Relaxed structures from a DFT study of these cases:
- an inhibitor layer of aniline (bound by aniline → C6H6N* + H*) on bare amorphous Al2O3
- a full inhibitor layer of aniline (bound by aniline → C6H6N* + H*) on bare amorphous Al2O3

They can include metastable forms and reference structures, such as a clean host or a free molecule. Learned potentials proposed many of the starting structures, and made any amorphous part.

A slab (Al36H6O57), relaxed in r2SCAN+rVV10 with the first 52 atoms held:
99
Lattice="10.3634 0 0 -0.0736 10.699 0 0 0 30" pbc="T T F"
H 0.559 4.656 6
H 9.607 0.713 6.199
H 5.632 10.403 6.731
O 0.467 5.129 6.829
O 9.748 10.666 6.761
H 9.216 6.821 7.071
O 5.081 10.394 7.52
H 5.85 3.325 7.611
H 1.074 0.032 7.696
O 8.667 6.339 7.703
O 9.895 2.857 7.856
O 7.309 9.059 7.923
O 7.394 1.112 8.008
O 5.21 2.731 8.013
O 2.407 3.369 8.13
Al 9.449 4.684 8.081
Al 1.776 5.05 8.104
O 2.843 6.349 8.106
Al 8.641 10.293 8.097
O 1.708 0.529 8.281
Al 1.059 2.227 8.485
Al 5.694 1.061 8.626
O 7.882 4.029 8.639
O 9.609 8.793 8.656
Al 8.473 2.212 8.85
Al 5.698 9.097 8.78
Al 8.071 7.672 8.858
O 3.776 9.044 9.201
Al 3.864 3.176 9.336
O 0.419 4.942 9.326
O 9.387 0.712 9.424
Al 3.141 7.388 9.432
O 4.031 1.361 9.509
O 6.329 7.542 9.528
Al 2.936 10.63 9.5
O 5.972 10.427 9.972
Al 6.879 4.149 10.114
O 0.801 2.328 10.245
O 5.134 4.168 10.174
Al 10.305 8.272 10.16
O 1.593 7.613 10.329
O 9.011 7.104 10.36
O 7.605 2.534 10.503
O 2.728 4.054 10.619
Al 0.226 0.58 10.739
O 4.096 6.629 10.674
Al 0.954 4.024 10.781
O 1.936 10.629 10.955
O 7.274 5.504 11.122
Al 5.875 6.843 11.183
O 9.971 9.604 11.252
Al 4.009 4.947 11.604
Al 5.891 10.108 11.68
Al 8.936 6.028 11.774
Al 8.1 1.825 11.994
O 10.137 4.618 11.993
Al 1.849 7.184 12.056
O 6.295 8.391 12.148
O 9.783 1.364 12.179
O 7.267 0.355 12.465
O 0.126 7.356 12.527
O 2.458 5.629 12.62
O 5.208 5.948 12.645
O 4.405 10.539 12.555
O 4.574 3.478 12.702
Al 2.532 10.358 12.69
O 2.566 8.518 12.941
Al 10.096 9.034 12.916
O 2.345 1.481 13.228
O 7.582 2.785 13.416
Al 0.591 1.366 13.536
O 8.531 5.847 13.501
O 0.777 10.306 13.551
Al 3.497 2.625 13.832
Al 6.908 8.335 13.828
O 8.554 9.04 13.782
Al 5.925 3.264 13.852
Al 9.88 4.631 13.879
Al 7.809 10.62 14.127
O 0.012 2.887 14.18
Al 4.859 0.041 14.338
Al 2.387 5.38 14.391
Al 5.12 6.052 14.368
O 5.004 1.805 14.518
O 6.292 9.865 14.589
O 0.7 5.588 14.795
Al 2.711 8.367 14.765
Al 8.744 2.623 14.867
O 2.955 3.863 14.856
O 6.086 4.651 14.921
O 3.527 6.698 14.9
O 6.44 7.08 14.864
O 3.447 9.909 14.978
O 8.743 0.953 15.139
Al 7.716 5.729 15.149
O 8.695 4.233 15.4
O 1.183 8.152 15.529
Al -0.016 6.986 15.6
O 8.766 6.802 16.093

A slab (Al36C12H20N2O57), relaxed in r2SCAN+rVV10 with the first 52 atoms held:
127
Lattice="10.3634 0 0 -0.0736 10.699 0 0 0 30" pbc="T T F"
H 0.559 4.656 6
H 9.607 0.713 6.199
H 5.632 10.403 6.731
O 0.467 5.129 6.829
O 9.748 10.666 6.761
H 9.216 6.821 7.071
O 5.081 10.394 7.52
H 5.85 3.325 7.611
H 1.074 0.032 7.696
O 8.667 6.339 7.703
O 9.895 2.857 7.856
O 7.309 9.059 7.923
O 7.394 1.112 8.008
O 5.21 2.731 8.013
O 2.407 3.369 8.13
Al 9.449 4.684 8.081
Al 1.776 5.05 8.104
O 2.843 6.349 8.106
Al 8.641 10.293 8.097
O 1.708 0.529 8.281
Al 1.059 2.227 8.485
Al 5.694 1.061 8.626
O 7.882 4.029 8.639
O 9.609 8.793 8.656
Al 8.473 2.212 8.85
Al 5.698 9.097 8.78
Al 8.071 7.672 8.858
O 3.776 9.044 9.201
Al 3.864 3.176 9.336
O 0.419 4.942 9.326
O 9.387 0.712 9.424
Al 3.141 7.388 9.432
O 4.031 1.361 9.509
O 6.329 7.542 9.528
Al 2.936 10.63 9.5
O 5.972 10.427 9.972
Al 6.879 4.149 10.114
O 0.801 2.328 10.245
O 5.134 4.168 10.174
Al 10.305 8.272 10.16
O 1.593 7.613 10.329
O 9.011 7.104 10.36
O 7.605 2.534 10.503
O 2.728 4.054 10.619
Al 0.226 0.58 10.739
O 4.096 6.629 10.674
Al 0.954 4.024 10.781
O 1.936 10.629 10.955
O 7.274 5.504 11.122
Al 5.875 6.843 11.183
O 9.971 9.604 11.252
Al 4.009 4.947 11.604
Al 8.892 5.984 11.726
Al 5.877 10.136 11.675
O 10.128 4.633 11.915
Al 8.055 1.704 12.037
Al 1.934 7.241 12.068
O 9.79 1.373 12.175
O 6.295 8.409 12.177
O 7.239 0.265 12.407
O 2.474 5.66 12.642
O 5.231 5.925 12.611
O 4.41 10.606 12.609
O 4.504 3.478 12.742
O 0.202 7.391 12.678
Al 2.527 10.438 12.681
O 2.71 8.571 12.887
Al 10.069 9.133 12.909
O 2.222 1.515 13.354
O 7.551 2.755 13.491
O 8.633 5.735 13.53
O 0.861 10.259 13.508
Al 0.379 1.251 13.712
Al 10.007 4.526 13.702
Al 7.039 8.584 13.807
Al 3.409 2.647 13.903
Al 5.876 3.257 13.852
O 8.794 8.637 14
O 10.23 2.915 14.268
Al 5.136 6.171 14.304
Al 4.954 0.064 14.365
Al 2.365 5.446 14.439
O 4.947 1.847 14.601
O 0.627 5.566 14.683
O 6.521 7.172 14.74
Al 10.146 7.182 14.676
Al 2.739 8.41 14.712
O 6.468 9.999 14.772
O 9.297 0.775 14.867
O 2.905 3.916 14.919
O 6.085 4.723 14.86
O 3.561 6.738 14.899
Al 8.603 2.457 14.977
Al 7.633 5.732 15.038
O 3.608 9.854 15.081
O 1.135 8.085 15.227
O 8.526 4.204 15.678
Al 7.923 10.59 15.658
O 8.866 6.767 15.952
H 6.381 1.808 16.144
N 7.374 1.649 16.3
H 9.163 4.413 16.372
H 8.563 7.617 16.365
H 0.405 9.833 16.59
N 8.193 9.368 17.012
H 9.825 1.829 17.367
H 7.307 9.128 17.448
C 7.69 2.032 17.641
C 0.133 9.832 17.639
C 9.024 2.111 18.047
C 9.174 9.56 18.009
H 5.645 2.306 18.231
H 2.12 10.249 18.294
C 6.682 2.353 18.547
C 1.101 10.047 18.608
C 9.341 2.494 19.343
C 8.859 9.486 19.37
H 0.017 2.53 19.645
H 7.835 9.284 19.671
C 7.006 2.74 19.841
C 0.78 9.988 19.961
C 8.333 2.811 20.247
C 9.835 9.698 20.332
H 6.211 2.99 20.534
H 1.54 10.153 20.715
H 8.581 3.11 21.257
H 9.568 9.643 21.381
